Relaxed surfaces of InN (F-43m)

Miller indices refer to the conventional cell with roughly a = 5.0 Å. A slab's termination, or an adsorbate's site, needn't be the most stable one. Unless it was free, the lattice is the bulk crystal's, which may come from another functional.

A (110) slab (5 In and 5 N atoms), relaxed in RPBE:
10
Lattice="3.6002 0 0 0 5.0914 0 0 0 21.5404" pbc="T T F"
N 1.8 1.236 7.112
In 0 0.184 7.368
In 1.8 2.503 8.93
N 0 3.756 8.955
N 1.8 1.233 10.77
In 0 5.048 10.77
In 1.8 2.503 12.611
N 0 3.756 12.586
In 0 0.184 14.173
N 1.8 1.236 14.428

A (110) slab with N added as an adsorbate (10 In and 11 N atoms), relaxed in RPBE with the first 12 atoms held:
21
Lattice="3.6002 5.0914 0 -3.6002 5.0914 0 0 0 21.5404" pbc="T T F"
N -1.8 6.328 5.862
N 1.8 6.328 5.862
In 0 0.184 6.118
In 0 5.276 6.118
N 0 3.756 7.705
In -1.8 7.594 7.68
In 1.8 7.594 7.68
N 0 8.847 7.705
In 0 5.048 9.52
N -1.8 6.324 9.52
N 1.8 6.324 9.52
In 0 10.139 9.52
In -1.799 2.599 11.19
In 1.799 2.599 11.19
N 0 8.894 11.317
N 0 3.797 11.481
In 0 10.147 13.254
N -1.192 6.972 13.651
N 0 6.97 13.69
N 1.192 6.972 13.651
In 0 3.855 13.865

A (110) slab with N added as an adsorbate (10 In and 11 N atoms), relaxed in RPBE with the first 12 atoms held:
21
Lattice="3.6002 5.0914 0 -3.6002 5.0914 0 0 0 21.5404" pbc="T T F"
N -1.8 6.328 5.862
N 1.8 6.328 5.862
In 0 0.184 6.118
In 0 5.276 6.118
N 0 3.756 7.705
In -1.8 7.594 7.68
In 1.8 7.594 7.68
N 0 8.847 7.705
In 0 5.048 9.52
N -1.8 6.324 9.52
N 1.8 6.324 9.52
In 0 10.139 9.52
In 1.78 2.609 11.236
N -0.03 3.782 11.344
In 1.802 7.54 11.391
N 0.02 8.836 11.36
In 0.192 0.296 12.887
In -0.011 5.173 13.134
N 1.856 6.237 13.156
N -0.107 8.339 16.5
N 0.134 7.82 17.446

A (110) slab with O added as an adsorbate (10 In, 10 N and 1 O atoms), relaxed in RPBE with the first 12 atoms held:
21
Lattice="3.6002 5.0914 0 -3.6002 5.0914 0 0 0 21.5404" pbc="T T F"
N -1.8 6.328 5.862
N 1.8 6.328 5.862
In 0 0.184 6.118
In 0 5.276 6.118
N 0 3.756 7.705
In -1.8 7.594 7.68
In 1.8 7.594 7.68
N 0 8.847 7.705
In 0 5.048 9.52
N -1.8 6.324 9.52
N 1.8 6.324 9.52
In 0 10.139 9.52
In 1.8 2.621 11.206
N -0.046 3.767 11.323
N 0.046 8.858 11.323
In 1.8 7.52 11.394
In 0.062 5.028 13.139
In 3.538 5.028 13.139
N 1.8 6.226 13.167
O -1.8 7.068 13.313
N -1.8 5.786 13.967

A (110) slab with O added as an adsorbate (10 In, 10 N and 1 O atoms), relaxed in RPBE with the first 12 atoms held:
21
Lattice="3.6002 5.0914 0 -3.6002 5.0914 0 0 0 21.5404" pbc="T T F"
N -1.8 6.328 5.862
N 1.8 6.328 5.862
In 0 0.184 6.118
In 0 5.276 6.118
N 0 3.756 7.705
In -1.8 7.594 7.68
In 1.8 7.594 7.68
N 0 8.847 7.705
In 0 5.048 9.52
N -1.8 6.324 9.52
N 1.8 6.324 9.52
In 0 10.139 9.52
N 0.04 3.721 11.305
In 1.783 7.572 11.335
N 0.006 8.887 11.342
In -1.745 7.562 11.383
In -3.448 5.274 12.937
In -0.095 4.97 13.06
N -1.648 6.342 13.223
N 2.208 6.717 13.311
O 1.71 5.423 14.021

A (110) slab with CO added as an adsorbate (1 C, 10 In, 10 N and 1 O atoms), relaxed in RPBE with the first 12 atoms held:
22
Lattice="3.6002 5.0914 0 -3.6002 5.0914 0 0 0 21.5404" pbc="T T F"
N -1.8 6.328 5.862
N 1.8 6.328 5.862
In 0 0.184 6.118
In 0 5.276 6.118
N 0 3.756 7.705
In -1.8 7.594 7.68
In 1.8 7.594 7.68
N 0 8.847 7.705
In 0 5.048 9.52
N -1.8 6.324 9.52
N 1.8 6.324 9.52
In 0 10.139 9.52
N -0.007 3.749 11.318
In -1.783 7.601 11.347
In 1.784 7.603 11.28
N 0.016 8.874 11.333
In -3.282 5.148 13.014
In -0.17 4.984 13.141
N -1.661 6.426 13.142
N 2.09 6.406 13.098
C 1.698 5.536 14.017
O 2.493 4.803 14.714

A (110) slab with CO added as an adsorbate (1 C, 10 In, 10 N and 1 O atoms), relaxed in RPBE with the first 12 atoms held:
22
Lattice="3.6002 5.0914 0 -3.6002 5.0914 0 0 0 21.5404" pbc="T T F"
N -1.8 6.328 5.862
N 1.8 6.328 5.862
In 0 0.184 6.118
In 0 5.276 6.118
N 0 3.756 7.705
In -1.8 7.594 7.68
In 1.8 7.594 7.68
N 0 8.847 7.705
In 0 5.048 9.52
N -1.8 6.324 9.52
N 1.8 6.324 9.52
In 0 10.139 9.52
N 0.001 3.752 11.332
N 0.001 8.852 11.333
In -1.797 7.594 11.361
In 1.799 7.593 11.361
In 0.001 0.162 12.948
In 0.001 5.278 12.903
N -1.798 6.331 13.181
N 1.8 6.331 13.182
C 0.012 8.616 15.256
O 0.017 8.087 16.264

A (110) slab with CO added as an adsorbate (1 C, 10 In, 10 N and 1 O atoms), relaxed in RPBE with the first 12 atoms held:
22
Lattice="3.6002 5.0914 0 -3.6002 5.0914 0 0 0 21.5404" pbc="T T F"
N -1.8 6.328 5.862
N 1.8 6.328 5.862
In 0 0.184 6.118
In 0 5.276 6.118
N 0 3.756 7.705
In -1.8 7.594 7.68
In 1.8 7.594 7.68
N 0 8.847 7.705
In 0 5.048 9.52
N -1.8 6.324 9.52
N 1.8 6.324 9.52
In 0 10.139 9.52
In 1.8 2.7 11.139
N -0.084 3.74 11.313
N 0.081 8.827 11.289
In 1.798 7.445 11.432
N 1.812 6.053 13.142
In -0.052 4.977 13.177
In 0.057 10.006 13.199
N -1.689 6.947 13.276
C -1.796 7.456 14.387
O 1.693 2.802 15.487

A (110) slab (10 In and 10 N atoms), relaxed in RPBE with the first 12 atoms held:
20
Lattice="3.6002 5.0914 0 -3.6002 5.0914 0 0 0 21.5404" pbc="T T F"
N -1.8 6.328 5.862
N 1.8 6.328 5.862
In 0 0.184 6.118
In 0 5.276 6.118
N 0 3.756 7.705
In -1.8 7.594 7.68
In 1.8 7.594 7.68
N 0 8.847 7.705
In 0 5.048 9.52
N -1.8 6.324 9.52
N 1.8 6.324 9.52
In 0 10.139 9.52
N -0.007 3.754 11.338
N -0.006 8.848 11.338
In -1.805 7.596 11.362
In 1.792 7.594 11.361
In -0.009 0.19 12.928
In -0.01 5.274 12.924
N -1.808 6.328 13.181
N 1.787 6.325 13.178

A (110) slab with In2 beyond the crystal's formula (9 In and 7 N atoms), relaxed in r2SCAN:
16
Lattice="3.5348 0 0 0 4.9989 0 0 0 28.4791" pbc="T T F"
In 0 0.243 7.311
In 1.767 2.451 8.898
N 0 3.707 8.91
N 1.767 1.219 10.699
In 0 4.964 10.709
In 1.767 2.469 12.47
N 0 3.718 12.473
N 1.767 1.221 14.24
In 0 4.972 14.24
In 1.767 2.469 16.009
N 0 3.718 16.006
N 1.767 1.219 17.781
In 0 4.964 17.77
In 1.767 2.451 19.581
N 0 3.707 19.569
In 0 0.243 21.168

A (110) slab with In4 beyond the crystal's formula (10 In and 6 N atoms), relaxed in r2SCAN:
16
Lattice="3.5348 0 0 0 4.9989 0 0 0 30.2465" pbc="T T F"
In 0 4.728 7.49
In 1.767 2.578 8.986
In 0 4.972 10.641
N 1.767 1.27 10.717
In 1.767 2.54 12.483
N 0 3.795 12.465
In 0 0.051 14.231
N 1.767 1.297 14.249
In 1.767 2.55 16.016
N 0 3.796 15.997
In 0 0.04 17.764
N 1.767 1.296 17.781
N 0 3.769 19.53
In 1.767 2.472 19.605
In 0 0.079 21.26
In 1.767 2.228 22.756

A (110) slab with In6 beyond the crystal's formula (18 In and 12 N atoms), relaxed in r2SCAN:
30
Lattice="6.1224 0 0 2.0408 5.7723 0 0 0 30.2465" pbc="T T F"
In 7.817 5.518 7.502
In 3.2 0.02 9.015
In 1.087 3.003 9.019
In 8.123 5.739 10.599
N 6.121 2.168 10.712
In 4.086 2.888 10.701
N 4.091 5.046 10.707
N 3.066 2.167 12.461
In 7.15 2.91 12.482
N 7.182 5.074 12.468
In 5.133 5.769 12.479
In 0.033 0.014 14.229
N 6.138 2.179 14.249
In 4.1 2.903 14.235
N 4.113 5.063 14.245
In 3.094 0.014 16.017
N 3.077 2.179 15.997
In 1.039 2.903 16.012
N 7.174 5.063 16.002
N 6.127 2.167 17.785
In 4.089 2.91 17.764
N 4.121 5.074 17.778
In 2.072 5.769 17.767
N 3.06 2.168 19.535
In 1.024 2.888 19.545
N 7.152 5.046 19.539
In 5.061 5.739 19.648
In 0.138 0.02 21.232
In 4.149 3.003 21.227
In 4.756 5.518 22.745

A (110) slab with In6 beyond the crystal's formula (18 In and 12 N atoms), relaxed in r2SCAN:
30
Lattice="4.9989 0 0 0 7.0696 0 0 0 28.4791" pbc="T T F"
In 0.109 0 7.27
In 0.153 3.535 7.438
In 2.453 1.821 8.889
In 2.453 5.248 8.889
N 3.683 0 8.959
In 4.948 3.535 10.633
In 4.981 0 10.729
N 1.235 1.769 10.713
N 1.235 5.301 10.713
N 3.748 3.535 12.448
N 3.742 0 12.494
In 2.494 1.769 12.473
In 2.494 5.301 12.473
N 1.246 1.767 14.24
In 0.001 3.535 14.22
N 1.246 5.302 14.24
In 0.001 0 14.259
N 3.748 0 16.031
In 2.494 1.766 16.006
N 3.742 3.535 15.985
In 2.494 5.303 16.006
In 4.948 0 17.846
N 1.235 1.766 17.766
In 4.981 3.535 17.75
N 1.235 5.304 17.766
N 3.683 3.535 19.52
In 2.453 1.713 19.59
In 2.453 5.356 19.59
In 0.153 0 21.042
In 0.109 3.535 21.209

A (221) slab (15 In and 15 N atoms), relaxed in r2SCAN with the first 12 atoms held:
30
Lattice="3.5348 0 0 0 10.6043 0 0 0 26.4208" pbc="T T F"
In 0 1.178 10.919
N 0 5.302 11.336
In 1.767 4.124 11.752
N 1.767 8.248 12.169
In 0 7.07 12.586
N 0 0.589 13.002
In 1.767 10.015 13.419
N 1.767 3.535 13.835
In 0 2.357 14.252
N 0 6.48 14.668
In 1.767 5.302 15.085
N 1.767 9.426 15.502
N 1.767 1.076 7.201
In 0 0.204 7.728
N 0 4.008 8.223
In 1.767 2.921 8.333
N 1.767 7.008 8.969
In 0 5.888 9.144
N 0 9.978 9.719
In 1.767 8.789 10.04
N 1.767 2.333 10.55
In 0 8.243 15.896
N 0 1.753 16.382
In 1.767 0.572 16.775
N 1.767 4.709 17.291
In 0 3.56 17.429
N 0 7.659 18.076
In 1.767 6.51 18.526
N 1.767 0.073 18.886
In 0 9.614 19.009
